Relaxed structures from a DFT study of these cases:
- a 2-atom Mn cluster on monolayer MoS2
- a single Mn adatom on monolayer MoS2
- a 3-atom Mn cluster on monolayer MoS2
- a 4-atom Mn cluster on monolayer MoS2
- a 5-atom Mn cluster on monolayer MoS2
- a 6-atom Mn cluster on monolayer MoS2

They can include metastable forms and reference structures, such as a clean host or a free molecule. Learned potentials proposed many of the starting structures, and made any amorphous part.

A slab (Mn4Mo16S32, net moment 6 μB), relaxed in rev-vdW-DF2:
52
Lattice="12.6803 0 0 6.3402 10.9815 0 0 0 21.5842" pbc="T T F"
S 7.897 0.913 1.945
S 6.324 3.637 1.945
S 9.513 3.662 1.941
S 1.591 0.913 2.011
S 4.75 0.912 2.007
S 11.124 0.913 1.952
S 12.696 3.641 1.956
S 3.166 3.67 2.007
S 4.747 6.405 1.978
S 7.938 6.435 1.953
S 11.087 6.43 1.955
S 14.275 6.411 1.996
S 6.338 9.148 2.012
S 12.687 9.143 2.007
S 15.846 9.145 1.979
S 9.509 9.156 2.012
Mo 9.507 0.042 3.497
Mo 7.926 2.746 3.511
Mo 11.096 2.746 3.518
Mo 6.375 5.466 3.497
Mo 9.511 5.491 3.516
Mo 12.643 5.469 3.512
Mo 17.417 8.226 3.543
Mo 3.171 0.001 3.582
Mo 6.356 0.003 3.56
Mo 12.67 0.004 3.568
Mo 4.765 2.757 3.561
Mo 14.255 2.756 3.566
Mo 3.179 5.502 3.553
Mo 7.924 8.225 3.573
Mo 11.099 8.222 3.566
Mo 14.28 8.238 3.553
S 1.577 0.922 5.139
S 4.768 0.922 5.132
S 7.941 0.943 5.099
S 11.077 0.939 5.1
S 6.372 3.661 5.099
S 9.508 3.66 5.079
S 12.65 3.659 5.108
S 7.938 6.375 5.101
S 11.078 6.38 5.108
S 9.514 9.142 5.14
S 3.173 3.678 5.191
S 4.873 6.336 5.163
S 14.136 6.331 5.213
S 6.317 9.141 5.174
S 12.697 9.145 5.191
S 15.849 9.288 5.164
Mn 15.869 5.764 6.446
Mn 14.512 8.116 6.446
Mn 17.123 8.056 6.521
Mn 15.625 7.191 8.348

A slab (Mn5Mo16S32, net moment 5 μB), relaxed in r2SCAN+rVV10:
53
Lattice="12.6896 0 0 6.3448 10.9895 0 0 0 21.6" pbc="T T F"
S 4.733 0.939 1.931
S 9.506 9.148 1.942
S 1.567 0.939 1.974
S 7.95 0.926 1.965
S 11.102 0.932 1.994
S 3.186 3.688 2.027
S 6.362 3.672 2.028
S 9.524 3.653 1.994
S 12.697 3.673 2.008
S 4.744 6.403 2.012
S 7.915 6.395 1.981
S 11.108 6.386 1.985
S 14.292 6.417 2.042
S 12.698 9.12 1.952
S 6.328 9.16 1.971
S 15.865 9.168 2.039
Mo 12.666 10.982 3.445
Mo 9.516 0.027 3.542
Mo 4.767 2.722 3.536
Mo 7.956 2.729 3.545
Mo 9.503 5.5 3.543
Mo 7.924 8.243 3.515
Mo 11.079 8.229 3.511
Mo 6.348 10.977 3.534
Mo 9.498 10.982 3.5
Mo 1.591 2.751 3.563
Mo 11.108 2.752 3.555
Mo 3.191 5.509 3.605
Mo 6.334 5.526 3.569
Mo 12.684 5.497 3.57
Mo 4.782 8.225 3.564
Mo 14.265 8.263 3.558
S 4.749 0.847 5.054
S 1.593 0.898 5.085
S 11.142 0.921 5.121
S 3.2 3.629 5.145
S 9.532 3.682 5.141
S 12.699 3.665 5.123
S 7.937 6.439 5.099
S 11.082 6.424 5.098
S 6.373 9.156 5.1
S 9.498 9.156 5.064
S 12.613 9.199 5.076
S 7.831 0.82 5.215
S 6.367 3.703 5.186
S 4.768 6.424 5.161
S 14.261 6.44 5.171
S 15.978 9.149 5.32
Mn 9.537 0.045 6.72
Mn 7.955 2.665 6.684
Mn 14.244 8.553 6.77
Mn 5.258 2.33 6.951
Mn 6.996 0.153 7.424

A slab (Mn5Mo16S32, net moment 3 μB), relaxed in r2SCAN+rVV10:
53
Lattice="12.6896 0 0 6.3448 10.9895 0 0 0 21.6" pbc="T T F"
S 12.723 9.184 1.949
S 1.576 0.919 1.991
S 4.756 0.912 2.006
S 7.934 0.942 2.019
S 11.099 0.931 2.017
S 3.176 3.643 1.991
S 6.356 3.646 2.005
S 12.693 3.646 2.002
S 4.76 6.414 1.969
S 7.934 6.399 2.026
S 11.098 6.377 1.971
S 14.286 6.404 1.956
S 6.33 9.172 1.976
S 9.501 9.159 1.958
S 15.877 9.177 1.983
S 9.506 3.674 2.053
Mo 3.174 5.493 3.525
Mo 6.313 5.479 3.546
Mo 12.715 5.485 3.527
Mo 4.76 8.232 3.539
Mo 11.131 8.245 3.459
Mo 14.296 8.232 3.515
Mo 7.904 8.263 3.506
Mo 9.492 10.982 3.536
Mo 12.702 10.988 3.544
Mo 9.515 0.003 3.567
Mo 1.592 2.744 3.564
Mo 4.761 2.754 3.558
Mo 7.912 2.756 3.6
Mo 11.114 2.756 3.582
Mo 9.527 5.514 3.572
Mo 6.347 10.988 3.553
S 1.573 0.91 5.143
S 7.921 0.897 5.143
S 11.104 0.912 5.122
S 3.175 3.681 5.102
S 6.319 3.674 5.137
S 12.706 3.679 5.117
S 4.736 6.408 5.098
S 14.298 6.407 5.082
S 11.178 6.462 5.099
S 9.579 9.126 5.104
S 12.706 9.123 5.07
S 15.864 9.141 5.094
S 6.33 9.162 5.147
S 4.738 0.921 5.156
S 9.527 3.683 5.181
S 7.797 6.394 5.3
Mn 7.999 8.266 6.629
Mn 9.527 5.785 6.71
Mn 9.406 10.787 6.85
Mn 12.071 10.489 7.034
Mn 10.475 8.293 7.507

A slab (Mn5Mo16S32, net moment 25 μB), relaxed in r2SCAN+rVV10:
53
Lattice="12.6896 0 0 6.3448 10.9895 0 0 0 21.6" pbc="T T F"
S 7.927 0.85 1.919
S 1.584 0.926 2.026
S 4.749 0.905 1.997
S 11.11 0.911 1.999
S 3.155 3.668 2.013
S 6.319 3.666 1.957
S 9.544 3.667 1.963
S 12.705 3.669 2.016
S 4.721 6.429 1.967
S 7.933 6.423 1.977
S 11.144 6.432 1.97
S 14.276 6.401 2.031
S 6.347 9.167 2.009
S 9.52 9.162 2.004
S 12.688 9.152 2.009
S 15.872 9.155 2.014
Mo 7.928 2.66 3.429
Mo 6.361 0.009 3.544
Mo 9.496 0.019 3.544
Mo 4.735 2.741 3.541
Mo 11.126 2.741 3.547
Mo 6.29 5.53 3.496
Mo 9.572 5.534 3.497
Mo 12.686 0 3.571
Mo 1.586 2.745 3.586
Mo 3.199 5.495 3.576
Mo 12.663 5.495 3.578
Mo 4.768 8.23 3.567
Mo 11.097 8.238 3.566
Mo 14.277 8.245 3.567
Mo 7.933 8.255 3.553
Mo 9.514 10.984 3.568
S 1.587 0.903 5.134
S 4.763 0.911 5.14
S 7.925 0.941 5.122
S 11.095 0.914 5.146
S 6.382 3.661 5.062
S 9.48 3.663 5.072
S 7.933 6.405 5.111
S 14.277 6.416 5.122
S 6.348 9.158 5.125
S 9.513 9.157 5.127
S 12.691 9.166 5.114
S 15.863 9.168 5.112
S 3.183 3.665 5.168
S 12.684 3.666 5.175
S 4.784 6.399 5.165
S 11.078 6.407 5.163
Mn 4.947 2.872 6.838
Mn 10.921 2.881 6.839
Mn 6.472 5.145 6.972
Mn 9.386 5.157 6.978
Mn 7.933 2.772 7.074

A slab (Mn5Mo16S32, net moment 5 μB), relaxed in r2SCAN+rVV10:
53
Lattice="12.6896 0 0 6.3448 10.9895 0 0 0 21.6" pbc="T T F"
S 1.61 0.93 1.952
S 4.767 0.922 1.991
S 7.914 0.934 1.97
S 11.091 0.939 1.963
S 3.182 3.676 1.994
S 6.359 3.675 2.02
S 9.522 3.664 2.022
S 12.68 3.665 1.994
S 4.761 6.407 2.019
S 7.936 6.39 2.001
S 11.098 6.407 2.007
S 14.274 6.404 1.999
S 6.334 9.134 1.994
S 9.532 9.153 1.968
S 12.684 9.158 1.993
S 15.874 9.153 2.009
Mo 9.491 0.043 3.514
Mo 12.694 0.026 3.469
Mo 14.274 2.748 3.53
Mo 7.965 8.232 3.529
Mo 14.258 8.232 3.545
Mo 9.52 10.968 3.53
Mo 6.351 0.002 3.55
Mo 4.758 2.748 3.554
Mo 7.938 2.723 3.57
Mo 11.11 2.741 3.567
Mo 6.351 5.513 3.578
Mo 9.517 5.499 3.572
Mo 12.683 5.494 3.554
Mo 15.853 5.496 3.568
Mo 4.761 8.214 3.575
Mo 11.094 8.249 3.554
S 1.56 0.917 5.084
S 4.75 0.905 5.096
S 7.932 0.907 5.13
S 11.12 0.851 5.138
S 3.167 3.646 5.107
S 6.346 3.654 5.115
S 12.717 3.655 5.144
S 7.941 6.438 5.133
S 11.104 6.419 5.118
S 14.263 6.418 5.117
S 9.507 9.162 5.121
S 12.681 9.159 5.103
S 15.815 9.19 5.117
S 9.511 3.664 5.156
S 4.746 6.382 5.171
S 6.396 9.201 5.153
Mn 17.34 8.32 6.734
Mn 11.203 2.652 6.811
Mn 0.715 1.057 7.442
Mn 11.034 -0.001 7.488
Mn 6.972 9.38 7.476

A slab (Mn5Mo16S32, net moment 5 μB), relaxed in r2SCAN+rVV10:
53
Lattice="12.6896 0 0 6.3448 10.9895 0 0 0 21.6" pbc="T T F"
S 4.737 0.939 1.94
S 9.505 9.148 1.945
S 1.567 0.934 1.969
S 7.952 0.928 1.971
S 11.101 0.928 1.994
S 3.179 3.686 2.012
S 6.362 3.667 2.023
S 9.52 3.66 2.002
S 12.69 3.674 2.007
S 4.75 6.401 2.006
S 7.921 6.397 1.983
S 11.106 6.388 1.987
S 14.288 6.42 2.037
S 12.696 9.124 1.954
S 6.332 9.158 1.971
S 15.862 9.168 2.039
Mo 9.521 0.031 3.548
Mo 4.756 2.737 3.535
Mo 7.956 2.731 3.548
Mo 7.927 8.242 3.521
Mo 11.081 8.23 3.514
Mo 6.349 10.978 3.533
Mo 9.494 10.982 3.501
Mo 12.676 10.977 3.455
Mo 11.106 2.746 3.556
Mo 1.592 2.751 3.556
Mo 3.19 5.505 3.594
Mo 6.346 5.52 3.565
Mo 9.505 5.506 3.55
Mo 12.685 5.501 3.572
Mo 4.785 8.226 3.556
Mo 14.26 8.261 3.56
S 1.592 0.902 5.085
S 4.743 0.862 5.052
S 11.147 0.924 5.13
S 3.19 3.64 5.133
S 12.699 3.662 5.118
S 4.775 6.421 5.144
S 7.936 6.438 5.105
S 11.087 6.427 5.103
S 6.37 9.158 5.098
S 9.499 9.159 5.067
S 12.613 9.196 5.084
S 7.827 0.807 5.231
S 6.359 3.693 5.182
S 9.538 3.683 5.15
S 14.266 6.432 5.167
S 15.973 9.141 5.306
Mn 9.546 0.026 6.705
Mn 7.995 2.65 6.686
Mn 14.248 8.529 6.781
Mn 5.365 2.236 7.014
Mn 7.048 0.092 7.478

A slab (Mn5Mo16S32, net moment 3 μB), relaxed in r2SCAN+rVV10:
53
Lattice="12.6896 0 0 6.3448 10.9895 0 0 0 21.6" pbc="T T F"
S 1.586 0.893 2.017
S 4.755 0.918 2.006
S 7.931 0.923 1.994
S 11.107 0.917 2.004
S 3.194 3.657 1.966
S 6.345 3.673 2.018
S 9.515 3.671 2.015
S 12.669 3.659 1.966
S 4.771 6.388 1.977
S 7.929 6.44 2.041
S 11.094 6.389 1.976
S 14.275 6.397 1.961
S 6.354 9.156 2.018
S 9.509 9.155 2.02
S 12.695 9.164 1.953
S 15.856 9.165 1.953
Mo 14.276 2.785 3.508
Mo 3.169 5.487 3.526
Mo 12.694 5.487 3.528
Mo 11.145 8.222 3.511
Mo 14.276 8.238 3.512
Mo 17.407 8.222 3.509
Mo 12.693 10.969 3.538
Mo 15.859 10.969 3.538
Mo 7.931 2.747 3.564
Mo 11.116 2.75 3.559
Mo 4.746 2.75 3.562
Mo 6.334 5.507 3.574
Mo 9.528 5.507 3.569
Mo 7.931 8.277 3.588
Mo 9.536 10.985 3.563
Mo 19.016 10.984 3.562
S 7.931 0.897 5.098
S 3.15 3.672 5.108
S 6.34 3.665 5.119
S 9.523 3.667 5.116
S 12.711 3.67 5.108
S 4.723 6.411 5.1
S 11.136 6.41 5.099
S 14.277 6.412 5.076
S 12.712 9.138 5.088
S 15.841 9.138 5.087
S 4.787 0.914 5.152
S 11.076 0.915 5.15
S 1.585 1.024 5.191
S 7.934 6.426 5.169
S 6.234 9.132 5.201
S 9.626 9.131 5.202
Mn 6.421 10.94 6.623
Mn 9.44 10.944 6.622
Mn 7.929 8.562 6.765
Mn 1.583 1.915 7.509
Mn 7.931 10.487 8.647

A slab (Mn5Mo16S32, net moment 3 μB), relaxed in PBEsol:
53
Lattice="12.5632 0 0 6.2816 10.8801 0 0 0 21.3849" pbc="T T F"
S 4.665 0.945 1.922
S 7.861 0.908 1.884
S 11.027 0.936 1.927
S 9.452 3.639 1.944
S 12.56 9.008 1.909
S 15.709 9.034 1.948
S 6.288 9.07 1.941
S 9.406 9.059 1.931
S 1.555 0.937 1.958
S 6.256 3.645 1.963
S 3.131 3.662 2.006
S 12.585 3.655 1.992
S 4.693 6.322 1.986
S 7.85 6.333 1.959
S 10.995 6.313 1.977
S 14.146 6.34 2.02
Mo 9.455 0.003 3.422
Mo 7.866 2.731 3.44
Mo 12.533 10.849 3.414
Mo 4.704 2.727 3.529
Mo 11.001 2.726 3.519
Mo 6.292 5.448 3.536
Mo 9.402 5.429 3.536
Mo 10.97 8.146 3.495
Mo 4.743 8.158 3.514
Mo 7.849 8.154 3.507
Mo 14.125 8.179 3.516
Mo 6.278 10.874 3.511
Mo 9.399 10.874 3.491
Mo 14.135 2.727 3.555
Mo 12.562 5.451 3.572
Mo 15.71 5.455 3.594
S 4.714 0.849 5.041
S 7.802 0.852 4.962
S 1.563 0.886 5.077
S 10.977 0.912 5.108
S 3.153 3.611 5.131
S 9.426 3.589 5.133
S 12.556 3.623 5.109
S 4.744 6.367 5.11
S 7.853 6.357 5.096
S 10.961 6.359 5.092
S 6.3 9.072 5.077
S 9.404 9.061 5.057
S 12.484 9.11 5.062
S 6.331 3.626 5.154
S 14.122 6.413 5.164
S 15.839 9.07 5.17
Mn 9.242 0.002 6.217
Mn 7.813 2.49 6.249
Mn 14.15 8.673 6.444
Mn 5.475 2.17 6.808
Mn 7.128 0.25 7.299

A slab (Mn5Mo16S32, net moment 3 μB), relaxed in rev-vdW-DF2:
53
Lattice="12.6803 0 0 6.3402 10.9815 0 0 0 21.5842" pbc="T T F"
S 7.93 0.91 1.939
S 1.578 0.923 1.979
S 4.735 0.939 1.969
S 11.115 0.922 1.966
S 3.168 3.682 1.997
S 6.326 3.674 1.987
S 9.526 3.664 1.964
S 12.694 3.674 1.984
S 4.745 6.403 1.995
S 7.92 6.41 1.974
S 11.091 6.392 1.983
S 14.277 6.409 2.008
S 6.344 9.149 1.979
S 9.5 9.147 1.97
S 12.681 9.105 1.958
S 15.856 9.141 1.994
Mo 9.528 0.012 3.498
Mo 7.939 2.752 3.492
Mo 11.103 2.75 3.538
Mo 9.485 5.487 3.546
Mo 11.076 8.223 3.538
Mo 12.67 10.945 3.495
Mo 6.341 10.967 3.549
Mo 9.495 10.979 3.538
Mo 1.587 2.749 3.559
Mo 4.745 2.76 3.559
Mo 3.175 5.498 3.586
Mo 6.35 5.508 3.552
Mo 12.678 5.494 3.564
Mo 4.782 8.239 3.559
Mo 7.925 8.233 3.552
Mo 14.26 8.243 3.559
S 1.581 0.91 5.117
S 4.762 0.893 5.097
S 7.871 0.879 5.072
S 3.165 3.656 5.145
S 12.681 3.662 5.122
S 4.775 6.413 5.137
S 7.926 6.408 5.131
S 11.071 6.4 5.114
S 14.258 6.42 5.148
S 9.499 9.148 5.112
S 6.355 9.155 5.131
S 12.633 9.162 5.119
S 11.1 0.934 5.16
S 9.528 3.649 5.163
S 6.354 3.669 5.2
S 15.93 9.151 5.236
Mn 9.367 0.058 6.279
Mn 7.908 2.588 6.332
Mn 14.269 9.118 6.847
Mn 5.642 2.135 7.072
Mn 7.444 0.462 7.709

A slab (Mn5Mo16S32, net moment 1 μB), relaxed in PBEsol:
53
Lattice="12.5632 0 0 6.2816 10.8801 0 0 0 21.3849" pbc="T T F"
S 1.57 0.891 1.947
S 3.187 3.634 1.917
S 12.517 3.634 1.917
S 4.732 6.324 1.942
S 10.972 6.324 1.942
S 14.133 6.343 1.925
S 12.574 9.089 1.927
S 15.693 9.09 1.927
S 4.714 0.91 1.97
S 7.852 0.919 1.983
S 10.99 0.911 1.969
S 6.291 3.63 1.994
S 9.413 3.63 1.994
S 7.852 6.351 1.998
S 6.287 9.06 1.96
S 9.417 9.06 1.961
Mo 14.133 2.773 3.432
Mo 4.701 2.719 3.532
Mo 11.003 2.719 3.532
Mo 3.14 5.437 3.491
Mo 6.276 5.449 3.549
Mo 9.428 5.449 3.549
Mo 12.564 5.437 3.491
Mo 11.032 8.145 3.482
Mo 17.235 8.145 3.481
Mo 7.852 8.173 3.52
Mo 14.133 8.159 3.485
Mo 9.429 10.873 3.498
Mo 12.559 10.868 3.526
Mo 15.708 10.868 3.526
Mo 18.838 10.872 3.498
Mo 7.852 2.72 3.556
S 14.134 6.348 5.044
S 4.694 0.892 5.143
S 7.852 0.891 5.093
S 11.01 0.892 5.142
S 1.57 1.054 5.081
S 3.109 3.63 5.061
S 6.27 3.628 5.102
S 9.434 3.628 5.103
S 12.596 3.63 5.061
S 4.678 6.348 5.068
S 11.026 6.348 5.068
S 6.14 9.002 5.144
S 9.563 9.003 5.144
S 12.582 9.048 5.064
S 15.685 9.048 5.064
S 7.852 6.379 5.156
Mn 7.852 8.464 6.316
Mn 6.515 10.763 6.348
Mn 9.189 10.764 6.349
Mn 1.568 1.781 7.304
Mn 7.851 10.297 8.166

A slab (Mn5Mo16S32, net moment 1 μB), relaxed in rev-vdW-DF2:
53
Lattice="12.6803 0 0 6.3402 10.9815 0 0 0 21.5842" pbc="T T F"
S 3.206 3.665 1.943
S 12.644 3.665 1.943
S 14.265 6.403 1.947
S 12.689 9.172 1.948
S 15.842 9.172 1.948
S 1.585 0.9 1.984
S 4.753 0.915 1.993
S 7.925 0.924 2.001
S 11.097 0.915 1.993
S 6.346 3.663 2.01
S 9.504 3.663 2.01
S 4.773 6.387 1.963
S 7.925 6.41 2.018
S 11.078 6.387 1.963
S 6.349 9.148 1.994
S 9.501 9.148 1.995
Mo 14.265 2.797 3.479
Mo 3.17 5.49 3.522
Mo 12.681 5.49 3.522
Mo 11.135 8.222 3.515
Mo 14.265 8.237 3.516
Mo 17.396 8.222 3.515
Mo 9.516 10.977 3.54
Mo 19.015 10.977 3.54
Mo 4.743 2.746 3.559
Mo 7.925 2.744 3.58
Mo 11.107 2.746 3.559
Mo 6.332 5.498 3.575
Mo 9.518 5.498 3.575
Mo 7.925 8.242 3.558
Mo 12.678 10.968 3.555
Mo 15.853 10.968 3.555
S 7.925 0.9 5.129
S 3.147 3.673 5.103
S 6.328 3.66 5.137
S 9.522 3.66 5.137
S 12.703 3.673 5.103
S 4.723 6.406 5.109
S 11.127 6.406 5.109
S 14.265 6.409 5.082
S 12.701 9.133 5.105
S 15.829 9.133 5.105
S 4.75 0.907 5.178
S 11.101 0.907 5.178
S 1.585 1.057 5.15
S 7.925 6.418 5.196
S 6.203 9.089 5.2
S 9.648 9.089 5.2
Mn 7.926 8.532 6.402
Mn 6.563 10.867 6.447
Mn 9.289 10.868 6.445
Mn 1.586 1.757 7.494
Mn 7.926 10.313 8.28

A slab (Mn6Mo16S32, net moment 2 μB), relaxed in r2SCAN+rVV10:
54
Lattice="12.6896 0 0 6.3448 10.9895 0 0 0 21.6" pbc="T T F"
S 6.309 9.191 1.938
S 1.578 0.94 1.984
S 4.782 0.935 1.992
S 7.926 0.914 2.015
S 11.105 0.911 2.017
S 9.528 3.633 1.994
S 3.179 3.664 2.004
S 6.353 3.668 2.033
S 12.689 3.669 1.997
S 4.753 6.389 1.979
S 7.918 6.361 1.956
S 11.114 6.425 1.989
S 14.284 6.416 1.994
S 9.531 9.159 1.972
S 12.684 9.171 2.015
S 15.845 9.162 1.993
Mo 7.874 8.22 3.435
Mo 3.177 0.03 3.513
Mo 9.538 5.47 3.522
Mo 12.705 5.507 3.545
Mo 4.768 8.229 3.509
Mo 6.368 10.984 3.526
Mo 6.335 0.009 3.578
Mo 7.958 2.744 3.568
Mo 4.747 2.751 3.572
Mo 11.117 2.753 3.565
Mo 14.27 2.765 3.557
Mo 3.171 5.489 3.559
Mo 6.324 5.519 3.557
Mo 11.109 8.241 3.556
Mo 14.268 8.232 3.558
Mo 15.852 10.981 3.564
S 4.736 0.911 5.118
S 7.935 0.916 5.129
S 11.105 0.906 5.135
S 3.165 3.671 5.124
S 6.351 3.656 5.149
S 9.532 3.667 5.115
S 12.697 3.677 5.117
S 11.095 6.384 5.126
S 14.274 6.41 5.119
S 8.021 6.461 5.146
S 15.877 9.142 5.094
S 9.417 9.181 5.079
S 1.636 0.93 5.155
S 4.707 6.439 5.178
S 6.358 9.051 5.158
S 12.692 9.163 5.164
Mn 6.383 5.652 6.625
Mn 6.462 10.851 6.602
Mn 10.972 8.195 6.719
Mn 8.707 6.745 7.526
Mn 6.349 8.275 7.517
Mn 8.76 9.457 7.5

A slab (Mn6Mo16S32), relaxed in r2SCAN+rVV10:
54
Lattice="12.6896 0 0 6.3448 10.9895 0 0 0 21.6" pbc="T T F"
S 4.743 0.892 1.95
S 3.087 3.701 1.902
S 6.35 3.683 1.937
S 9.603 3.718 1.915
S 12.683 9.074 1.919
S 1.568 0.911 2.02
S 7.941 0.908 1.954
S 11.118 0.914 2.024
S 12.691 3.66 2.02
S 4.756 6.434 2.017
S 7.939 6.43 2.019
S 11.105 6.421 2.025
S 14.288 6.421 2.028
S 9.498 9.139 2.021
S 15.877 9.146 2.024
S 6.346 9.163 2.062
Mo 4.638 2.812 3.42
Mo 8.056 2.813 3.428
Mo 12.693 10.854 3.444
Mo 6.34 5.509 3.539
Mo 15.865 10.981 3.549
Mo 12.689 0.003 3.602
Mo 1.614 2.76 3.564
Mo 11.076 2.76 3.564
Mo 3.189 5.448 3.557
Mo 9.517 5.474 3.566
Mo 12.694 5.495 3.569
Mo 4.761 8.242 3.606
Mo 7.923 8.24 3.607
Mo 11.121 8.267 3.573
Mo 14.246 8.276 3.567
Mo 9.503 10.973 3.551
S 4.809 0.962 5.01
S 6.338 3.59 4.97
S 7.879 0.953 5.061
S 12.691 3.664 5.113
S 11.109 6.412 5.113
S 14.287 6.409 5.104
S 1.605 0.93 5.167
S 11.08 0.928 5.181
S 3.206 3.632 5.175
S 9.503 3.651 5.166
S 4.753 6.379 5.17
S 7.928 6.382 5.173
S 6.341 9.161 5.165
S 9.531 9.169 5.176
S 12.681 9.175 5.199
S 15.843 9.168 5.174
Mn 6.336 0.132 6.807
Mn 9.243 0.187 6.807
Mn 6.322 5.136 6.778
Mn 3.449 0.165 6.853
Mn 5.013 2.628 7.013
Mn 7.801 2.66 6.953

A slab (Mn6Mo16S32, net moment 8 μB), relaxed in r2SCAN+rVV10:
54
Lattice="12.6896 0 0 6.3448 10.9895 0 0 0 21.6" pbc="T T F"
S 9.513 9.138 1.834
S 1.562 0.911 1.97
S 4.787 0.906 1.974
S 6.377 3.647 1.989
S 9.519 3.649 2.032
S 12.655 3.648 1.979
S 3.175 3.655 1.953
S 4.76 6.42 1.968
S 7.928 6.417 1.992
S 11.109 6.422 1.994
S 14.275 6.42 1.968
S 6.348 9.156 2.014
S 12.689 9.154 2.02
S 15.866 9.188 2.012
S 7.937 0.905 2.062
S 11.096 0.908 2.059
Mo 4.759 2.772 3.521
Mo 14.266 2.779 3.52
Mo 3.171 5.491 3.51
Mo 6.307 5.48 3.534
Mo 9.517 5.492 3.538
Mo 12.731 5.467 3.532
Mo 14.31 8.225 3.549
Mo 8.023 8.307 3.495
Mo 11.001 8.318 3.492
Mo 9.516 10.891 3.451
Mo 7.926 2.753 3.604
Mo 11.108 2.754 3.602
Mo 17.423 8.23 3.552
Mo 6.354 10.978 3.574
Mo 12.679 10.973 3.579
Mo 15.861 10.971 3.624
S 1.655 0.939 5.064
S 4.688 0.94 5.075
S 3.17 3.678 5.071
S 6.314 3.67 5.117
S 12.714 3.666 5.124
S 4.731 6.39 5.09
S 7.88 6.433 5.089
S 11.156 6.43 5.079
S 14.304 6.387 5.09
S 7.894 0.908 5.19
S 11.137 0.903 5.184
S 9.518 3.704 5.18
S 6.326 9.112 5.213
S 12.722 9.105 5.227
S 15.866 9.127 5.152
S 9.514 9.261 5.221
Mn 9.523 5.891 6.793
Mn 8.029 8.202 6.85
Mn 11.043 8.215 6.805
Mn 6.834 10.777 6.897
Mn 12.229 10.81 6.879
Mn 9.535 10.27 7.665

A slab (Mn6Mo16S32), relaxed in r2SCAN+rVV10:
54
Lattice="12.6896 0 0 6.3448 10.9895 0 0 0 21.6" pbc="T T F"
S 1.579 0.913 1.98
S 4.76 0.922 1.989
S 7.927 0.898 1.995
S 11.096 0.898 1.991
S 9.493 3.647 1.972
S 3.189 3.671 1.997
S 6.352 3.667 2.016
S 12.703 3.665 2.002
S 4.752 6.406 2.012
S 7.901 6.431 1.968
S 11.126 6.421 1.969
S 14.283 6.408 2.021
S 6.335 9.161 2
S 9.505 9.168 1.969
S 12.704 9.166 1.988
S 15.86 9.158 2.012
Mo 3.166 -0.001 3.536
Mo 1.613 2.733 3.542
Mo 7.931 2.704 3.543
Mo 11.102 2.736 3.511
Mo 9.496 5.523 3.476
Mo 12.687 5.489 3.542
Mo 7.933 8.252 3.547
Mo 11.095 8.272 3.521
Mo 0.004 0.004 3.552
Mo 9.513 0.004 3.565
Mo 4.753 2.736 3.556
Mo 3.178 5.478 3.577
Mo 6.356 5.521 3.559
Mo 4.76 8.237 3.564
Mo 14.268 8.25 3.567
Mo 12.678 10.988 3.553
S 1.596 0.906 5.104
S 4.741 0.908 5.105
S 11.111 0.928 5.138
S 3.177 3.645 5.124
S 6.336 3.668 5.129
S 9.576 3.751 5.139
S 4.765 6.414 5.126
S 7.955 6.424 5.12
S 14.276 6.413 5.149
S 11.056 6.458 5.09
S 6.349 9.165 5.112
S 9.515 9.174 5.095
S 12.668 9.16 5.104
S 15.867 9.154 5.118
S 7.919 0.86 5.163
S 12.717 3.553 5.252
Mn 8.094 2.771 6.61
Mn 12.57 5.379 6.635
Mn 11.074 2.934 6.848
Mn 9.773 5.317 6.939
Mn 8.968 3.801 8.866
Mn 11.536 4.393 8.905

A slab (Mn6Mo16S32, net moment 2 μB), relaxed in r2SCAN+rVV10:
54
Lattice="12.6896 0 0 6.3448 10.9895 0 0 0 21.6" pbc="T T F"
S 7.923 6.377 1.931
S 6.32 9.181 1.933
S 9.547 9.165 1.942
S 1.568 0.923 1.994
S 4.786 0.934 1.985
S 7.931 0.917 2.023
S 11.1 0.91 2.028
S 9.52 3.632 1.99
S 3.174 3.657 2
S 6.352 3.663 2.026
S 12.683 3.663 1.999
S 4.761 6.392 1.993
S 11.115 6.423 1.997
S 14.279 6.416 2
S 12.686 9.165 2.025
S 15.832 9.171 1.988
Mo 7.922 8.235 3.427
Mo 3.193 0.013 3.502
Mo 6.366 5.509 3.547
Mo 9.51 5.478 3.505
Mo 17.436 8.253 3.502
Mo 6.349 10.965 3.548
Mo 6.333 0.012 3.578
Mo 4.747 2.749 3.572
Mo 7.948 2.751 3.578
Mo 11.113 2.756 3.575
Mo 14.265 2.764 3.556
Mo 3.163 5.478 3.554
Mo 12.708 5.493 3.554
Mo 14.277 8.231 3.574
Mo 11.089 8.252 3.553
Mo 15.856 10.973 3.577
S 4.737 0.91 5.121
S 7.931 0.916 5.138
S 3.164 3.667 5.124
S 9.523 3.686 5.121
S 12.697 3.67 5.126
S 14.277 6.401 5.123
S 8.003 6.486 5.109
S 6.37 9.059 5.105
S 15.879 9.14 5.118
S 9.422 9.186 5.107
S 1.629 0.936 5.154
S 11.107 0.912 5.151
S 6.344 3.668 5.15
S 4.724 6.434 5.153
S 11.101 6.368 5.151
S 12.687 9.157 5.155
Mn 6.327 5.658 6.702
Mn 10.96 8.139 6.72
Mn 6.491 10.914 6.7
Mn 8.657 6.837 7.502
Mn 6.341 8.304 7.495
Mn 8.767 9.568 7.467
